Relaxed point defects in In6Li6Mg6Te17Se (P1)

Each is one defect in a periodic cell, named by the atoms that it adds and removes. Nearby atoms may have rearranged, and its site needn't be the most stable one. Unless it was free, the lattice is the bulk crystal's, which may come from another functional.

In in place of one Te atom (In13Li12Mg12Se2Te33, charge +1), relaxed in r2SCAN:
72
Lattice="13.6523 0.0158 0.0086 -0.0094 0.0072 -14.8722 -6.8194 11.7817 7.4261" pbc="T T T"
Te 2.305 2.622 -12.003
Te 11.305 2.576 -12.005
Te 6.932 2.697 -11.987
In -0.024 1.317 -11.153
Mg 4.657 1.351 -11.166
Li 2.493 5.243 -11.103
Mg -1.841 4.972 -10.885
Li 9.071 1.318 -10.748
Te 6.916 5.255 -8.393
Te -0.048 1.345 -8.286
Te 4.62 1.353 -8.326
Te 2.299 5.251 -8.329
Te -4.515 9.036 -8.271
Te 4.51 9.227 -8.261
Se 9.076 1.347 -8.241
Te -2.336 5.256 -8.243
Te 0.097 9.215 -8.241
In 7.053 2.643 -7.467
Mg 2.296 2.629 -7.366
Li 11.111 2.573 -7.398
In -0.023 6.508 -7.398
Mg 4.647 6.547 -7.427
In 6.888 10.423 -7.435
Li 2.323 10.794 -7.351
Mg -2.304 10.411 -7.346
Li 9.053 6.508 -7.203
Te 6.928 2.536 -4.588
Te 2.321 2.585 -4.57
Te 11.326 2.589 -4.585
Te 4.543 6.55 -4.615
Te 6.894 10.433 -4.565
Te 2.329 10.591 -4.582
Te 0.033 6.515 -4.549
Te -2.272 10.456 -4.546
Te 9.108 6.542 -4.417
Mg 4.607 1.272 -3.676
In -0.044 1.357 -3.685
Li 2.334 5.209 -3.682
In 6.769 5.18 -3.68
In 0.111 9.23 -3.735
Mg 4.517 9.186 -3.663
Mg -2.255 5.132 -3.608
Li -4.494 9.157 -3.542
Li 9.176 1.315 -3.309
Li 9.094 6.547 -1.647
Te 4.617 1.278 -0.858
Te 2.353 5.231 -0.906
Te 0.129 9.202 -0.865
Te 4.522 9.225 -0.851
Te -0.042 1.332 -0.828
Se 9.094 1.34 -0.827
Te 6.815 5.189 -0.834
Te -2.297 5.188 -0.746
Te -4.489 9.099 -0.683
In 0.048 6.511 -0.027
Mg -2.186 10.511 0.026
In 7.053 2.482 0.112
Li 11.128 2.487 0.078
Mg 2.307 2.604 0.084
In 6.825 10.475 0.054
Li 2.323 10.797 0.093
Mg 4.564 6.613 0.183
In -3.509 7.061 1.643
Te 0.167 6.539 2.842
Te -2.221 10.402 2.836
Te 4.738 6.535 2.909
Te 6.826 10.452 2.891
Te 2.318 10.599 2.868
In 7.544 5.632 3.452
Mg 4.467 9.123 3.794
In 0.149 9.225 3.794
Li -4.516 9.533 3.993

In in place of one Te atom (In13Li12Mg12Se2Te33, charge +3), loosely relaxed in r2SCAN:
72
Lattice="13.6523 0.0158 0.0086 -0.0094 0.0072 -14.8722 -6.8194 11.7817 7.4261" pbc="T T T"
Te 7.005 2.537 -11.996
Te 11.384 2.553 -12.041
Te 2.371 2.654 -11.967
Mg 4.612 1.216 -11.132
In 0.039 1.308 -11.134
Li 2.321 5.292 -11.113
Mg -1.713 4.885 -10.852
In 6.231 4.926 -10.907
Li 9.287 1.294 -10.646
Te -0.025 1.346 -8.279
Te 4.622 1.326 -8.304
Te 2.319 5.274 -8.342
Te -4.469 9.135 -8.332
Se 9.126 1.381 -8.182
Te -2.276 5.208 -8.24
Te 6.84 5.235 -8.239
Te 0.145 9.232 -8.243
Te 4.552 9.267 -8.189
In 7.041 2.497 -7.36
Mg 2.299 2.651 -7.357
In -0.008 6.539 -7.397
Li 9.206 6.627 -7.368
Mg -2.24 10.442 -7.367
In 6.946 10.476 -7.411
Li 11.17 2.572 -7.32
Mg 4.524 6.629 -7.29
Li 2.334 10.813 -7.34
Te 2.349 2.622 -4.576
Te 11.352 2.559 -4.55
Te 0.093 6.521 -4.558
Te 9.184 6.554 -4.577
Te -2.24 10.391 -4.573
Te 6.952 10.435 -4.557
Te 2.343 10.65 -4.578
Te 6.966 2.548 -4.511
Te 4.569 6.585 -4.508
In 6.87 5.24 -3.755
Mg 4.601 1.285 -3.681
In 0.013 1.368 -3.682
Mg -2.194 5.122 -3.671
Li 2.349 5.203 -3.661
In 0.164 9.226 -3.732
Mg 4.544 9.27 -3.658
Li -4.468 9.154 -3.579
Li 9.236 1.288 -3.265
Li 9.231 6.632 -1.893
Te 2.307 5.233 -0.905
Te 0.181 9.245 -0.874
Te 4.614 1.337 -0.849
Te -0.023 1.357 -0.827
Se 9.119 1.38 -0.772
Te -2.31 5.242 -0.787
Te 6.956 5.29 -0.816
Te 4.536 9.264 -0.847
Te -4.47 9.073 -0.725
In 7.035 2.539 -0.028
Li 11.183 2.542 0.047
In 0.022 6.581 -0.025
Mg 4.565 6.612 -0.025
Mg -2.165 10.455 0.048
In 6.864 10.479 0.044
Mg 2.291 2.635 0.12
Li 2.358 10.811 0.114
In 9.291 6.596 1.264
Te 0.082 6.594 2.815
Te 4.575 6.685 2.802
Te -2.17 10.438 2.832
Te 6.9 10.459 2.882
Te 2.371 10.6 2.874
In 0.177 9.261 3.804
Mg 4.548 9.302 3.916
Li -4.437 9.515 3.918

In in place of one Te atom (In13Li12Mg12Se2Te33, charge +5), loosely relaxed in r2SCAN:
72
Lattice="13.6523 0.0158 0.0086 -0.0094 0.0072 -14.8722 -6.8194 11.7817 7.4261" pbc="T T T"
Te 2.529 2.669 -12.215
Te 7.102 2.539 -12.057
In 0.39 1.136 -11.653
Mg 4.764 1.228 -11.313
In 7.016 5.246 -11.279
Li 2.402 5.23 -11.196
Mg -2.148 5.277 -11.059
Li 9.201 1.19 -10.743
Te 11.81 2.412 -10.673
Te 4.623 1.232 -8.438
Te 2.278 5.225 -8.446
Te 6.9 5.292 -8.402
Te -4.388 9.129 -8.444
Te 0.21 9.223 -8.365
Te 4.508 9.272 -8.324
Se 9.034 1.473 -8.177
Te -2.413 5.627 -8.247
In 11.215 2.895 -7.871
In 6.961 10.378 -7.683
In 6.832 2.657 -7.49
Mg 4.571 6.624 -7.507
In 0.094 6.622 -7.379
Mg -2.165 10.398 -7.415
Li 2.343 10.837 -7.398
Mg 2.866 2.924 -7.156
Li 8.902 6.799 -7.206
Li 9.197 3.864 -5.516
Te 11.642 2.557 -5.014
Te 6.962 10.302 -4.785
Te 4.637 6.562 -4.703
Te 6.924 2.589 -4.63
Te 9.229 6.371 -4.561
Te 0.209 6.529 -4.595
Te -2.194 10.367 -4.633
Te 2.402 10.598 -4.632
Te 2.489 2.595 -4.499
In 0.203 1.167 -3.84
Li -4.418 9.013 -3.828
Mg 4.71 1.106 -3.653
Mg -2.041 5.172 -3.661
Li 2.464 5.26 -3.696
In 0.194 9.236 -3.737
Mg 4.56 9.18 -3.736
In 6.834 5.284 -3.625
Li 9.179 1.185 -3.43
Te -4.379 9.226 -1.099
Te -0.011 1.317 -1.004
Se 9.136 1.348 -0.957
Te 2.378 5.244 -0.992
Te 4.749 1.269 -0.886
Te -2.163 5.122 -0.921
Te 0.223 9.199 -0.898
Te 4.561 9.233 -0.909
Te 6.928 5.286 -0.837
Li 11.151 2.535 -0.257
Mg 2.4 2.605 -0.181
In 0.059 6.495 -0.066
Li 9.318 6.582 -0.133
In 7.136 2.572 -0.039
Mg 4.564 6.55 0.05
Mg -2.13 10.361 0.061
Li 2.388 10.763 0.07
In 6.995 9.733 0.194
Te 9.311 6.409 2.634
Te 0.159 6.47 2.779
Te 4.668 6.51 2.822
Te -2.189 10.331 2.808
Te 2.405 10.543 2.766
Te 7.014 10.249 2.925
Li -4.315 8.876 3.734
In 0.206 9.161 3.655
Mg 4.52 9.127 3.775

In in place of one Te atom (In13Li12Mg12Se2Te33, charge -3), relaxed in r2SCAN:
72
Lattice="13.6523 0.0158 0.0086 -0.0094 0.0072 -14.8722 -6.8194 11.7817 7.4261" pbc="T T T"
Te 11.393 2.71 -12.327
Te 2.271 2.651 -12.114
Te 6.939 2.496 -11.911
Mg -2.286 5.168 -11.196
Mg 4.441 1.344 -11.054
Li 2.358 5.195 -11.114
In 6.938 5.231 -11.072
In -0.137 1.462 -10.899
Li 9.612 1.37 -10.732
Te -2.232 5.42 -8.404
Te -4.467 9.116 -8.351
Te 4.09 1.342 -8.306
Se 10.351 1.326 -8.288
Te 6.92 5.02 -8.298
Te 2.33 5.311 -8.328
Te 4.563 9.174 -8.304
Te 0.152 9.353 -8.337
In -0.589 1.603 -8.103
In 7.31 1.883 -7.867
In 0.036 6.654 -7.497
Mg 4.718 6.5 -7.436
Li 9.083 6.553 -7.426
In 6.927 10.406 -7.398
Mg -2.278 10.463 -7.389
Mg 1.851 2.718 -7.289
Li 2.417 10.77 -7.322
Li 10.899 3.24 -6.885
Te 6.985 2.507 -4.724
Te 9.187 6.504 -4.664
Te 4.666 6.484 -4.637
Te 0.086 6.619 -4.629
Te -2.238 10.476 -4.592
Te 6.905 10.503 -4.607
Te 2.43 10.6 -4.551
Te 2.318 2.649 -4.507
Te 11.347 2.637 -4.302
Mg 4.674 1.324 -3.79
In 6.971 5.107 -3.766
In 0.017 1.245 -3.711
Li 2.364 5.283 -3.704
Mg 4.637 9.127 -3.663
In 0.156 9.314 -3.702
Mg -2.216 5.284 -3.589
Li -4.525 9.064 -3.64
Li 9.083 1.289 -3.315
Te -0.041 1.287 -0.867
Te 4.604 1.322 -0.919
Te 6.939 5.129 -0.877
Te 2.306 5.263 -0.939
Te -4.561 8.986 -0.92
Te 4.59 8.987 -0.902
Se 9.076 1.297 -0.812
Te -2.185 5.327 -0.846
Te 0.138 9.398 -0.845
In 6.89 10.68 -0.268
Li 11.155 2.622 -0.164
Mg -2.447 10.479 -0.088
Mg 2.254 2.63 0.032
In 0.05 6.673 0.001
Li 2.727 10.83 -0.041
In 7.034 2.471 0.097
Mg 4.638 6.453 0.07
Li 9.175 6.518 0.101
Te 0.099 6.578 2.847
Te 9.139 6.575 2.822
Te 6.931 10.417 2.805
Te -2.238 10.454 2.771
Te 2.415 10.586 2.79
Te 4.619 6.506 2.866
In 0.149 9.291 3.654
Li -4.494 9.125 3.795
Mg 4.627 9.187 3.752

In in place of one Te atom (In13Li12Mg12Se2Te33, charge +2, atomic moments summing to 0.6 μB), relaxed in r2SCAN:
72
Lattice="13.6523 0.0158 0.0086 -0.0094 0.0072 -14.8722 -6.8194 11.7817 7.4261" pbc="T T T"
Te 2.321 2.64 -11.98
Te 6.978 2.633 -11.98
Te 11.351 2.551 -12.013
In 7.106 5.432 -11.234
In 0.011 1.283 -11.148
Mg 4.638 1.338 -11.129
Li 2.402 5.255 -11.086
Mg -1.674 4.869 -10.821
Li 9.17 1.304 -10.71
Te -0.024 1.346 -8.285
Te 4.628 1.332 -8.299
Te 2.312 5.268 -8.319
Te 6.906 5.263 -8.304
Te -4.472 9.085 -8.317
Se 9.109 1.369 -8.219
Te -2.289 5.226 -8.225
Te 0.126 9.229 -8.222
Te 4.538 9.252 -8.244
Mg 2.311 2.644 -7.353
In 7.056 2.59 -7.434
Li 11.153 2.562 -7.355
In -0.007 6.53 -7.371
Mg 4.604 6.59 -7.382
In 6.93 10.438 -7.441
Li 2.346 10.81 -7.351
Li 9.134 6.568 -7.296
Mg -2.268 10.439 -7.346
Te 2.339 2.612 -4.564
Te 6.961 2.559 -4.555
Te 11.355 2.57 -4.568
Te 4.561 6.558 -4.571
Te 6.931 10.413 -4.574
Te 2.341 10.617 -4.587
Te 0.058 6.533 -4.529
Te 9.182 6.574 -4.512
Te -2.25 10.465 -4.546
In 6.853 5.233 -3.756
Mg 4.615 1.291 -3.671
In -0.002 1.358 -3.676
Li 2.335 5.212 -3.655
In 0.133 9.247 -3.724
Mg 4.532 9.221 -3.676
Mg -2.216 5.116 -3.629
Li -4.465 9.18 -3.536
Li 9.214 1.321 -3.294
Li 9.185 6.614 -1.837
Te 2.3 5.245 -0.893
Te 0.143 9.227 -0.86
Te 4.516 9.258 -0.866
Te -0.012 1.342 -0.824
Te 4.638 1.327 -0.843
Se 9.132 1.367 -0.809
Te 6.895 5.245 -0.81
Te -2.33 5.201 -0.748
Te -4.498 9.069 -0.668
In -0.002 6.56 0.006
In 7.072 2.485 0.083
Li 11.182 2.499 0.075
Mg 2.313 2.629 0.11
Mg 4.533 6.639 0.097
Mg -2.18 10.471 0.075
In 6.827 10.484 0.05
Li 2.328 10.815 0.105
In 9.124 6.494 1.242
Te 0.127 6.581 2.85
Te 4.626 6.593 2.86
Te -2.201 10.43 2.862
Te 6.862 10.452 2.886
Te 2.332 10.624 2.873
Mg 4.493 9.206 3.826
In 0.159 9.262 3.818
Li -4.477 9.449 3.915

In in place of one Te atom (In13Li12Mg12Se2Te33, charge +4, atomic moments summing to 0.6 μB), loosely relaxed in r2SCAN:
72
Lattice="13.6523 0.0158 0.0086 -0.0094 0.0072 -14.8722 -6.8194 11.7817 7.4261" pbc="T T T"
In 0.188 1.29 -12.336
Te 7.092 2.517 -12.06
Te 2.557 2.697 -12.139
Mg 4.732 1.216 -11.305
In 6.989 5.226 -11.291
Li 2.383 5.241 -11.185
Mg -2.182 5.221 -11.073
Te 11.812 2.41 -10.767
Li 9.228 1.232 -10.726
Te -4.393 9.143 -8.46
Te 4.602 1.228 -8.422
Te 2.271 5.234 -8.425
Te 6.881 5.281 -8.411
Te 0.217 9.24 -8.354
Te -2.406 5.619 -8.263
Te 4.515 9.264 -8.334
Se 9.034 1.483 -8.162
In 11.324 2.838 -7.93
In 6.82 2.64 -7.503
Mg 4.563 6.625 -7.489
In 6.958 10.3 -7.54
In 0.075 6.628 -7.375
Mg -2.172 10.397 -7.416
Li 2.367 10.852 -7.389
Li 8.924 6.788 -7.255
Mg 2.8 2.898 -7.149
Li 9.228 3.846 -5.7
Te 11.649 2.537 -5.009
Te 4.631 6.567 -4.687
Te 7.022 10.305 -4.692
Te 6.948 2.583 -4.635
Te 9.231 6.341 -4.599
Te 0.186 6.522 -4.587
Te -2.177 10.351 -4.632
Te 2.416 10.608 -4.614
Te 2.46 2.582 -4.482
Li -4.383 8.97 -3.815
Mg 4.704 1.137 -3.676
In 0.154 1.192 -3.654
Mg -2.063 5.118 -3.675
Li 2.454 5.242 -3.728
In 0.212 9.23 -3.733
Mg 4.609 9.205 -3.744
In 6.84 5.272 -3.646
Li 9.245 1.221 -3.454
Te -4.372 9.197 -1.079
Se 9.165 1.366 -0.958
Te 2.368 5.264 -1.02
Te 4.755 1.27 -0.9
Te -2.161 5.113 -0.925
Te 6.924 5.273 -0.85
Te 0.222 9.206 -0.889
Te 4.571 9.24 -0.906
Te -0.003 1.335 -0.688
Li 11.137 2.557 -0.122
Mg 2.487 2.678 -0.053
In 0.054 6.499 -0.061
Li 9.315 6.568 -0.122
In 7.139 2.559 -0.044
Mg 4.559 6.558 0.031
Mg -2.139 10.358 0.072
Li 2.391 10.787 0.077
In 7.002 9.731 0.224
Te 9.286 6.404 2.641
Te 0.127 6.471 2.781
Te 4.65 6.505 2.807
Te -2.185 10.34 2.82
Te 2.414 10.536 2.783
Te 7.021 10.269 2.939
Li -4.335 8.877 3.724
In 0.205 9.161 3.663
Mg 4.558 9.124 3.761

In in place of one Te atom (In13Li12Mg12Se2Te33, charge -2, atomic moments summing to 0.5 μB), relaxed in r2SCAN:
72
Lattice="13.6523 0.0158 0.0086 -0.0094 0.0072 -14.8722 -6.8194 11.7817 7.4261" pbc="T T T"
Te 11.371 2.752 -12.346
Te 2.312 2.696 -12.134
Te 6.953 2.51 -11.926
Mg -2.284 5.212 -11.19
Mg 4.478 1.324 -11.095
In -0.095 1.572 -11.07
Li 2.352 5.233 -11.096
In 6.936 5.238 -11.062
Li 9.57 1.375 -10.774
Te -2.183 5.317 -8.393
Te 4.135 1.318 -8.348
Se 10.328 1.279 -8.344
In -0.667 1.361 -8.322
Te 6.924 5.027 -8.287
Te 2.316 5.264 -8.317
Te -4.464 9.112 -8.307
Te 4.563 9.16 -8.26
Te 0.151 9.329 -8.342
In 7.253 1.913 -7.845
In 0.034 6.643 -7.478
Mg 1.889 2.627 -7.387
Mg 4.708 6.475 -7.406
Li 9.127 6.521 -7.43
In 6.927 10.412 -7.376
Mg -2.263 10.47 -7.394
Li 2.407 10.772 -7.323
Li 10.771 3.184 -6.898
Te 6.98 2.533 -4.717
Te 9.183 6.529 -4.66
Te 2.29 2.613 -4.594
Te 4.664 6.522 -4.607
Te 0.085 6.613 -4.622
Te -2.234 10.46 -4.6
Te 2.434 10.599 -4.551
Te 6.91 10.568 -4.573
Te 11.367 2.633 -4.344
Mg 4.67 1.334 -3.795
In 6.968 5.135 -3.756
In 0.016 1.257 -3.675
Li 2.364 5.258 -3.74
In 0.161 9.309 -3.706
Mg -2.224 5.286 -3.602
Li -4.529 9.091 -3.635
Mg 4.645 9.166 -3.628
Li 9.087 1.308 -3.319
Te 2.319 5.289 -0.966
Te 4.611 1.332 -0.929
Te 6.943 5.155 -0.871
Te -2.218 5.356 -0.857
Te -4.576 9.048 -0.895
Te -0.042 1.303 -0.844
Se 9.077 1.301 -0.816
Te 4.635 9.039 -0.848
Te 0.147 9.388 -0.848
Li 11.142 2.645 -0.201
Mg -2.405 10.471 -0.065
Mg 2.271 2.658 -0.005
In 0.042 6.66 -0.014
In 6.913 10.596 0.015
Li 2.678 10.815 -0.031
In 7.042 2.495 0.079
Mg 4.644 6.47 0.079
Li 9.16 6.558 0.115
Te 0.101 6.584 2.834
Te 9.134 6.589 2.832
Te -2.231 10.461 2.779
Te 2.417 10.598 2.798
Te 4.615 6.509 2.874
Te 6.941 10.379 2.932
In 0.155 9.292 3.653
Li -4.428 9.106 3.847
Mg 4.574 9.164 3.8

In in place of one Li atom (In13Li11Mg12Se2Te34, charge +2), loosely relaxed in r2SCAN:
72
Lattice="13.6523 0.0158 0.0086 -0.0094 0.0072 -14.8722 -6.8194 11.7817 7.4261" pbc="T T T"
Te 2.286 2.648 -12.034
Te 6.881 2.637 -12.031
Te 11.376 2.64 -12.035
In 0.032 1.275 -11.088
Mg 4.528 1.264 -11.124
Li 2.344 5.246 -11.084
In 6.963 5.41 -11.128
Mg -2.269 5.307 -11.01
In 9.167 1.325 -10.913
Te -4.48 9.11 -8.361
Te 4.592 1.3 -8.314
Te -0.042 1.353 -8.268
Se 9.066 1.376 -8.315
Te -2.248 5.189 -8.273
Te 2.356 5.272 -8.336
Te 6.937 5.297 -8.297
Te 0.144 9.214 -8.317
Te 4.554 9.266 -8.294
In 6.924 2.625 -7.455
Mg -2.245 10.414 -7.451
In 6.95 10.476 -7.496
Li 2.331 10.786 -7.455
Li 11.205 2.598 -7.391
Mg 2.287 2.672 -7.351
In 0.005 6.526 -7.45
Mg 4.598 6.631 -7.376
Li 9.245 6.588 -7.327
Te 2.329 2.634 -4.575
Te 6.973 2.577 -4.624
Te 11.346 2.591 -4.628
Te 0.09 6.537 -4.596
Te 4.596 6.561 -4.587
Te 9.218 6.578 -4.609
Te -2.232 10.458 -4.643
Te 2.349 10.531 -4.594
Te 6.942 10.454 -4.622
In 6.961 5.293 -3.766
In -0.027 1.347 -3.736
Mg 4.616 1.297 -3.735
Li 2.362 5.237 -3.66
In 0.027 9.18 -3.662
Mg -2.246 5.164 -3.631
Li -4.457 9.106 -3.649
Mg 4.665 9.17 -3.612
Li 9.238 1.297 -3.338
Te 4.621 1.318 -0.892
Te -0.04 1.368 -0.872
Te -2.229 5.177 -0.858
Te 2.367 5.273 -0.903
Te 6.919 5.253 -0.902
Te -4.464 9.132 -0.934
Se 9.115 1.349 -0.821
Te 0.137 9.216 -0.846
Te 4.586 9.255 -0.838
In 7.04 2.561 -0.119
Mg 2.294 2.649 0.029
Li 11.155 2.566 -0.029
In 0.009 6.492 -0.004
Li 9.226 6.567 0.013
In 6.974 10.447 0.031
Li 2.361 10.714 0.047
Mg 4.623 6.599 0.059
Mg -2.256 10.399 0.076
Te 0.087 6.519 2.843
Te 9.214 6.581 2.758
Te 2.369 10.594 2.808
Te 4.597 6.542 2.855
Te -2.218 10.439 2.854
Te 6.942 10.448 2.868
In 0.158 9.223 3.692
Li -4.451 9.105 3.793
Mg 4.562 9.211 3.763

In in place of one Mg atom (In13Li12Mg11Se2Te34, charge -1), relaxed in r2SCAN:
72
Lattice="13.6523 0.0158 0.0086 -0.0094 0.0072 -14.8722 -6.8194 11.7817 7.4261" pbc="T T T"
Te 6.958 2.57 -12.003
Te 2.36 2.669 -12.015
Te 11.382 2.623 -11.943
In 6.966 5.256 -11.167
Mg 4.594 1.343 -11.117
In 0.066 1.393 -11.142
Mg -2.227 5.236 -11.074
Li 2.367 5.235 -11.101
Li 9.205 1.301 -10.777
Te -0.014 1.347 -8.277
Se 9.104 1.33 -8.276
Te 4.615 1.372 -8.266
Te 2.293 5.201 -8.324
Te 6.962 5.213 -8.299
Te -2.258 5.284 -8.308
Te -4.483 9.203 -8.347
Te 0.14 9.267 -8.293
Te 4.51 8.987 -8.244
Li 11.152 2.62 -7.535
In 6.83 10.4 -7.49
In 7.08 2.536 -7.392
In -0.002 6.568 -7.432
Li 9.202 6.644 -7.352
Mg -2.245 10.526 -7.407
Li 2.436 10.79 -7.432
Mg 2.274 2.625 -7.268
Mg 4.605 6.404 -7.337
Te 11.332 2.684 -4.777
Te 4.637 6.507 -4.556
Te 0.085 6.569 -4.589
Te 9.205 6.569 -4.611
Te -2.206 10.488 -4.6
Te 6.93 10.492 -4.622
Te 2.398 10.589 -4.627
Te 2.296 2.603 -4.468
Te 6.983 2.555 -4.534
In -0.135 1.291 -3.847
In 6.98 5.256 -3.672
Li -4.456 9.125 -3.685
Mg 4.596 9.189 -3.697
In 0.16 9.27 -3.731
Mg 4.632 1.289 -3.629
Mg -2.228 5.191 -3.644
Li 2.352 5.272 -3.642
Li 9.351 1.331 -3.308
Te 12.659 0.919 -1.221
Te -4.413 9.127 -0.955
Te -2.133 5.229 -0.87
Te 2.44 5.481 -0.928
Te 0.152 9.324 -0.873
Te 4.603 9.255 -0.889
Te 4.653 1.388 -0.84
Se 9.186 1.404 -0.796
Te 6.976 5.241 -0.838
In 1.76 2.498 -0.259
In 6.984 10.434 -0.063
In 7.068 2.503 -0.014
In 0.09 6.621 -0.032
Li 9.284 6.565 0.043
Mg -2.241 10.477 0.045
Mg 4.71 6.643 0.092
Li 2.408 10.787 0.09
Li 11.066 2.726 0.205
Te 0.111 6.565 2.829
Te 9.211 6.568 2.796
Te 6.948 10.399 2.77
Te -2.197 10.457 2.843
Te 4.639 6.549 2.878
Te 2.418 10.59 2.871
In 0.177 9.244 3.724
Li -4.439 9.103 3.796
Mg 4.605 9.191 3.838

Mg in place of one Li atom (In30Li29Mg31Se5Te85, charge +1), relaxed in r2SCAN:
180
Lattice="13.657 0.0123 7.4447 -6.8147 11.7781 14.8621 -6.8188 -11.8083 14.8736" pbc="T T T"
Te 0.106 -1.345 2.853
In -0.036 1.343 3.72
Te 2.364 -2.668 6.529
Te 4.614 1.304 6.549
Te -2.255 -2.543 6.576
Te -0.032 1.356 6.574
In 0.13 -1.342 7.429
Mg -2.206 -5.187 7.493
Mg 4.578 -1.378 7.499
Li 9.184 -1.031 7.502
Li -2.503 2.541 7.477
Mg 2.29 2.655 7.5
Te 2.378 -5.239 10.241
Te -4.451 6.544 10.226
Te -2.23 -5.247 10.288
Te 4.607 -1.352 10.285
Te 0.114 -1.344 10.282
Te -4.453 -1.22 10.268
Te 9.195 -1.204 10.267
Te -2.3 2.571 10.255
Te 2.337 2.621 10.285
Te 6.962 2.576 10.266
Te 11.346 2.586 10.257
In 0.121 -6.516 11.122
In 6.979 -2.573 11.15
Li -4.47 -6.563 11.206
Li 2.365 -2.692 11.239
Mg -2.25 -2.594 11.204
Mg 11.394 -2.585 11.215
In -0.022 1.344 11.152
Mg 4.615 1.281 11.153
Mg -2.256 5.166 11.233
Li 2.355 5.23 11.202
Li -4.439 1.287 11.524
Li 9.214 1.295 11.531
Te 4.6 -6.617 14.018
Te -4.465 -6.533 13.971
Te 0.095 -6.544 13.993
Te 2.377 -2.666 13.965
Te 6.983 -2.573 14.005
Te -2.242 -2.546 14.012
Se -4.55 1.343 14.027
Te 4.633 1.32 13.98
Te -0.027 1.356 14.01
Se 9.103 1.359 14.031
Te -2.234 5.165 14.003
Te 6.925 5.248 13.988
Te 2.364 5.265 13.97
Te -4.452 9.11 13.953
In 0.222 -9.239 14.81
In -0.003 6.505 14.847
Mg -4.517 -9.146 14.932
In 6.831 -5.271 14.864
Mg -2.206 -5.183 14.924
Li 2.412 -5.241 14.913
Mg 4.599 -1.357 14.912
In 0.143 -1.339 14.86
Li -4.469 -1.005 14.929
Li 9.183 -0.987 14.939
In -6.602 2.54 14.86
Li -2.496 2.535 14.913
Mg 2.308 2.639 14.927
In 7.052 2.555 14.871
Li -4.42 6.533 14.928
Mg 4.628 6.601 14.924
In -6.678 10.43 14.867
Te -4.498 -9.181 17.721
Te 0.089 -9.199 17.715
Te 4.549 -9.202 17.713
Te -6.751 -5.285 17.714
Te -2.224 -5.253 17.723
Te 6.908 -5.267 17.716
Te 2.394 -5.241 17.654
Te 4.615 -1.354 17.709
Te 0.119 -1.348 17.716
Te -4.451 -1.224 17.702
Te -6.698 2.56 17.716
Te -2.293 2.568 17.693
Te 2.341 2.619 17.718
Te 6.955 2.575 17.726
Te -4.446 6.539 17.664
Te 0.086 6.519 17.706
Te 4.605 6.547 17.719
Te -2.225 10.434 17.694
Mg -2.247 -10.536 18.603
Li -4.472 -6.57 18.642
In 0.136 -6.464 18.59
In -6.669 -2.588 18.576
Mg -2.246 -2.586 18.64
In 6.985 -2.568 18.586
In -0.013 1.342 18.587
Mg 4.619 1.279 18.592
Li 2.365 5.223 18.638
In -6.699 5.26 18.567
In 6.96 5.274 18.579
In 0.097 9.182 18.614
Mg 4.586 -6.561 18.707
Li 2.376 -2.687 18.67
Mg -2.256 5.161 18.671
Li -4.461 9.078 18.667
Mg 4.622 9.171 18.657
Mg 2.365 -10.498 18.906
Li -4.437 1.283 18.96
Se 2.266 -10.441 21.449
Te -9.047 -6.642 21.439
Te -4.455 -6.54 21.405
Te 0.11 -6.533 21.437
Te 2.383 -2.673 21.398
Te -6.662 -2.597 21.434
Te 6.982 -2.579 21.443
Te -2.235 -2.549 21.447
Te -9.016 1.296 21.414
Te 4.635 1.314 21.421
Te -0.021 1.352 21.447
Te -6.726 5.232 21.424
Te -2.227 5.168 21.44
Te 6.926 5.249 21.433
Te 2.372 5.261 21.401
Te 6.803 -10.442 21.468
Te 4.603 -6.622 21.46
Se -4.541 1.338 21.465
Te 0.155 9.201 21.45
Te 4.591 9.249 21.451
In 0.167 -9.216 22.301
In -6.822 -5.294 22.296
In 6.834 -5.269 22.316
Mg -9.043 -1.381 22.34
In 0.151 -1.343 22.295
In -6.593 2.538 22.29
In 0.008 6.483 22.307
Li 4.365 -9.238 22.361
Mg -2.212 -5.182 22.373
Li 2.427 -5.234 22.381
Mg 4.602 -1.36 22.352
Li -4.464 -1.011 22.369
Li -2.49 2.534 22.351
Mg 2.315 2.636 22.362
Li -4.417 6.533 22.363
Mg 4.63 6.594 22.372
Te -6.746 -5.295 25.147
Te 2.389 -5.247 25.11
Te -9.037 -1.377 25.14
Te 4.616 -1.358 25.149
Te -4.446 -1.227 25.147
Te -11.324 2.602 25.146
Te -2.297 2.563 25.134
Te -2.219 -5.258 25.163
Te 0.123 -1.352 25.154
Te -6.695 2.556 25.154
Te 2.348 2.616 25.155
Te 0.084 6.511 25.153
Te 4.611 6.547 25.161
In 0.135 -6.517 26.009
In -6.662 -2.602 26.004
Mg -9.026 1.255 26.009
In -0.009 1.34 26.01
Mg 4.627 1.274 26.026
Mg 4.58 -6.623 26.119
Li -11.271 -2.72 26.097
Li 2.38 -2.697 26.107
Mg -2.241 -2.603 26.072
Mg -2.245 5.158 26.106
Li 2.369 5.223 26.074
Li -4.431 1.276 26.403
Te 2.394 -2.686 28.837
Te 2.376 5.256 28.843
Te -6.667 -2.603 28.868
Te -2.235 -2.561 28.889
Te -9.017 1.288 28.853
Se -4.527 1.326 28.917
Te -0.015 1.345 28.878
In 0.157 -1.353 29.704
Li 2.419 -5.262 29.806
Mg -9.045 -1.398 29.766
Li -4.466 -1.031 29.766
Li -2.476 2.536 29.752
Mg 2.322 2.632 29.787
Te 0.124 -1.364 32.574
Te -4.454 -1.267 32.582
In 0.031 1.291 33.489
